Relaxed surfaces of LuNiC2 (Cm)

Miller indices refer to the conventional cell with roughly a = 7.4 Å, b = 6.9 Å, c = 3.7 Å, beta = 106.1°. A slab's termination, or an adsorbate's site, needn't be the most stable one. Unless it was free, the lattice is the bulk crystal's, which may come from another functional.

A (110) slab (12 C, 6 Lu and 6 Ni atoms), relaxed in r2SCAN with the first 8 atoms held:
24
Lattice="3.7057 0 0 1.0335 4.963 0 0 0 28.6884" pbc="T T F"
C 2.866 4.094 12.581
C 2.043 4.914 13.307
Lu 1.041 2.513 13.39
Ni 2.889 0.279 13.77
C 2.866 1.749 14.992
C 2.043 2.498 15.792
Lu 1.02 0.175 15.943
Ni 3.922 2.969 16.107
C 1.861 3.809 7.867
C 1.032 4.723 8.34
Lu 3.667 2.411 8.458
Ni 1.891 0.185 8.793
C 1.837 1.597 10.055
C 1.005 2.331 10.854
Lu 0.01 0.004 10.951
Ni 2.896 2.793 11.189
C 3.899 4.263 17.511
C 2.052 0.1 18.28
Lu 2.09 2.688 18.355
Ni 0.211 0.45 18.722
C 3.921 1.867 20.042
C 3.15 2.791 20.711
Lu 2.073 0.346 20.834
Ni 1.327 3.209 20.915

A (010) slab (12 C, 6 Lu and 6 Ni atoms), relaxed in r2SCAN with the first 8 atoms held:
24
Lattice="3.7057 0 0 -1.6387 7.1154 0 0 0 23.9907" pbc="T T F"
Lu 1.02 3.61 11.08
Lu 2.075 7.064 11.08
Ni 2.889 2.17 12.711
C 1.832 0.518 12.762
C 1.009 1.612 12.813
C 2.043 5.169 12.808
C -0.84 4.075 12.859
Ni 0.217 5.727 12.91
Lu 3.69 0.052 7.666
Lu 1.052 3.512 7.673
Ni 0.188 5.709 9.24
C 0.988 1.609 9.301
C -0.853 4.053 9.261
C 2.015 5.165 9.323
C 1.82 0.496 9.351
Ni 2.865 2.149 9.41
Lu 3.691 0.02 14.693
Lu 1.022 3.516 14.691
C 1.857 0.57 16.183
C 1.063 1.62 16.202
Ni 2.934 2.201 16.219
C -0.823 4.124 16.176
C 2.098 5.179 16.157
Ni 0.258 5.758 16.151

A (22-1) slab (20 C, 10 Lu and 10 Ni atoms), relaxed in r2SCAN with the first 15 atoms held:
40
Lattice="5.0695 0 0 -1.1655 7.9969 0 0 0 25.1941" pbc="T T F"
Lu 3.87 7.958 10.583
C 2.553 0.469 10.792
C 3.119 1.716 10.759
C -0.568 4.469 10.788
C 0.067 5.682 10.822
Ni 1.709 1.641 12.121
Ni 3.797 5.573 12.251
Lu 4.28 2.807 12.834
Lu 1.231 6.878 12.799
C 1.798 3.314 13.042
C 2.363 4.561 13.01
C 3.746 7.314 13.039
C 0.477 0.531 13.073
Ni 0.953 4.486 14.372
Ni 4.207 0.421 14.502
Ni 2 3.984 7.978
Ni -0.865 7.856 8.13
Lu 2.741 1.207 8.336
C 0.731 2.816 8.339
C 2.126 5.71 8.293
C 0.172 1.629 8.4
Lu -0.497 5.128 8.351
C 2.717 6.879 8.378
Ni 1.197 6.847 9.761
Ni 4.455 2.776 9.9
Lu 1.959 4.044 10.582
Lu 1.631 1.709 15.009
Lu 3.534 5.669 15.038
C 4.154 2.154 15.334
C -0.289 3.386 15.346
C 1.053 6.147 15.339
C 1.641 7.394 15.327
Ni 0.262 7.303 16.719
Ni 3.407 3.285 16.755
Lu 4.024 0.506 17.239
Lu 0.913 4.509 17.199
C 1.437 1.05 17.455
C 2.004 2.22 17.451
C 3.402 5.042 17.461
C 3.976 6.21 17.461
